Relaxed crystal structures

RuZnSn4 (I4/mcm), relaxed in r2SCAN:
{"group": "I4/mcm", "cell": {"a": 6.781, "c": 10.928}, "sites": [["Ru", "4a", 0, 0, 0.25], ["Zn", "4c", 0, 0, 0], ["Sn", "16l", 0.1552, 0.6552, 0.1372]]}

ThRu3Si2 (P6/mmm), relaxed in PBE:
{"group": "P6/mmm", "cell": {"a": 5.626, "c": 3.628}, "sites": [["Th", "1a", 0, 0, 0], ["Si", "2c", "1/3", "2/3", 0], ["Ru", "3g", 0.5, 0, 0.5]]}

Nb4WRe2Ru (I4/mmm), relaxed in r2SCAN:
{"group": "I4/mmm", "cell": {"a": 6.382, "c": 6.386}, "sites": [["Ru", "2a", 0, 0, 0], ["W", "2b", 0, 0, 0.5], ["Re", "4c", 0, 0.5, 0], ["Nb", "8f", 0.25, 0.25, 0.25]]}

Ta2W5Ru (Fmmm), relaxed in PBE:
{"group": "Fmmm", "cell": {"a": 8.973, "b": 9.098, "c": 6.387}, "sites": [["Ru", "4a", 0, 0, 0], ["W", "4b", 0, 0, 0.5], ["W", "8e", 0.25, 0.25, 0], ["Ta", "8d", 0.25, 0, 0.25], ["W", "8c", 0, 0.25, 0.25]]}

Ta2W5Ru (P4/mmm), relaxed in PBE:
{"group": "P4/mmm", "cell": {"a": 3.195, "c": 12.801}, "sites": [["Ru", "1a", 0, 0, 0], ["Ta", "2h", 0.5, 0.5, 0.1256], ["W", "2g", 0, 0, 0.2525], ["W", "2h", 0.5, 0.5, 0.3757], ["W", "1b", 0, 0, 0.5]]}

Ta3W5ReRu (P4mm), relaxed in PBE:
{"group": "P4mm", "cell": {"a": 3.194, "c": 16.028}, "sites": [["Ru", "1a", 0, 0, 0], ["Ta", "1b", 0.5, 0.5, 0.101], ["W", "1a", 0, 0, 0.2018], ["W", "1b", 0.5, 0.5, 0.2995], ["Re", "1a", 0, 0, 0.3983], ["Ta", "1b", 0.5, 0.5, 0.4986], ["W", "1a", 0, 0, 0.6012], ["W", "1b", 0.5, 0.5, 0.6997], ["W", "1a", 0, 0, 0.7987], ["Ta", "1b", 0.5, 0.5, 0.8999]]}

Ta3W5ReRu (P4mm), relaxed in r2SCAN:
{"group": "P4mm", "cell": {"a": 3.176, "c": 15.973}, "sites": [["Ru", "1a", 0, 0, 0], ["Ta", "1b", 0.5, 0.5, 0.1007], ["W", "1a", 0, 0, 0.2017], ["W", "1b", 0.5, 0.5, 0.2997], ["Re", "1a", 0, 0, 0.3978], ["Ta", "1b", 0.5, 0.5, 0.4985], ["W", "1a", 0, 0, 0.6011], ["W", "1b", 0.5, 0.5, 0.6994], ["W", "1a", 0, 0, 0.7985], ["Ta", "1b", 0.5, 0.5, 0.8993]]}
